Relaxed crystal structures

Al9CrO12(BO3)2 (P1), relaxed in r2SCAN+U:
{"group": "P1", "cell": {"a": 5.722, "b": 7.715, "c": 8.049, "alpha": 90.11, "beta": 110.69, "gamma": 90.12}, "sites": [["Al", "1a", 0, 0, 0], ["Al", "1a", 0.0391, 0.3507, 0.0849], ["Al", "1a", 0.1074, 0.1831, 0.7199], ["Al", "1a", 0.1812, -0.0037, 0.3721], ["Al", "1a", 0.2913, 0.5009, 0.6008], ["Al", "1a", 0.3728, 0.6835, 0.2575], ["Al", "1a", 0.4436, 0.8495, 0.8956], ["Al", "1a", 0.4829, 0.5019, 0.9784], ["Al", "1a", 0.8755, 0.6831, 0.2549], ["Cr", "1a", 0.6043, 0.185, 0.7192], ["B", "1a", 0.7256, 0.9594, 0.4553], ["B", "1a", 0.7537, 0.4642, 0.518], ["O", "1a", 0.0746, 0.8169, 0.1517], ["O", "1a", 0.093, 0.1468, 0.1933], ["O", "1a", 0.1915, 0.9834, 0.8703], ["O", "1a", 0.192, 0.6108, 0.3965], ["O", "1a", 0.2718, 0.1091, 0.5745], ["O", "1a", 0.293, 0.4842, 0.1098], ["O", "1a", 0.3846, 0.6472, 0.7839], ["O", "1a", 0.3991, 0.3193, 0.8266], ["O", "1a", 0.4828, 0.8976, 0.3929], ["O", "1a", 0.5483, 0.7455, 0.1052], ["O", "1a", 0.5729, 0.404, 0.5813], ["O", "1a", 0.6797, 0.9769, 0.8738], ["O", "1a", 0.6931, 0.591, 0.3936], ["O", "1a", 0.7946, 0.0866, 0.5797], ["O", "1a", 0.8058, 0.4834, 0.1051], ["O", "1a", 0.8991, 0.8954, 0.3879], ["O", "1a", 0.9439, 0.2473, 0.8753], ["O", "1a", 0.9935, 0.3991, 0.5836]]}

Cr2Ta2O11 (R-3m), relaxed in r2SCAN+U:
{"group": "R-3m", "cell": {"a": 5.526, "c": 25.063}, "sites": [["Cr", "6c", 0, 0, 0.3868], ["Ta", "6c", 0, 0, 0.1256], ["O", "6c", 0, 0, 0.3243], ["O", "9d", 0.5, 0, 0.5], ["O", "18h", 0.1643, 0.8357, 0.5912]]}

Cr2Ta2O11 (P21/m), relaxed in r2SCAN+U:
{"group": "P2_1/m", "cell": {"a": 9.173, "b": 5.533, "c": 9.486, "beta": 112.47}, "sites": [["Ta", "2e", 0.2632, 0.25, 1.0522], ["Ta", "2e", 0.9512, 0.25, 0.225], ["Cr", "2e", 0.5133, 0.75, 0.1955], ["Cr", "2e", 0.1779, 0.75, 0.4724], ["O", "2e", 0.1226, 0.25, 0.1498], ["O", "4f", 0.1617, 0.0001, 0.9053], ["O", "4f", 0.4065, -0.0005, 0.1902], ["O", "4f", 0.0831, -0.0059, 0.3819], ["O", "2e", 0.5614, 0.75, 0.0458], ["O", "2e", 0.1841, 0.75, 0.6534], ["O", "2e", 0.6657, 0.75, 0.3445], ["O", "2e", 0.3495, 0.75, 0.4768]]}

Cr2Sb2O11 (R-3m), relaxed in r2SCAN+U:
{"group": "R-3m", "cell": {"a": 5.484, "c": 25.099}, "sites": [["Cr", "6c", 0, 0, 0.3888], ["Sb", "6c", 0, 0, 0.1263], ["O", "6c", 0, 0, 0.3265], ["O", "9d", 0.5, 0, 0.5], ["O", "18h", 0.1672, 0.8328, 0.5905]]}

CaCr3(P2O7)2 (P21/c), relaxed in r2SCAN+U:
{"group": "P2_1/c", "cell": {"a": 7.407, "b": 7.717, "c": 9.604, "beta": 109.61}, "sites": [["Ca", "2a", 0, 0, 0], ["Cr", "2b", 0.5, 0, 0], ["Cr", "4e", 0.3167, 0.1349, 0.483], ["P", "4e", 0.0885, 0.0546, 0.697], ["P", "4e", 0.3829, 0.7116, 0.1945], ["O", "4e", 0.12, 0.5146, 0.8315], ["O", "4e", 0.1307, 0.1913, 0.5975], ["O", "4e", 0.1766, 0.6262, 0.1639], ["O", "4e", 0.1875, 0.0932, 0.8608], ["O", "4e", 0.3363, 0.6143, 0.6159], ["O", "4e", 0.494, 0.5957, 0.1256], ["O", "4e", 0.4727, 0.7169, 0.3638]]}
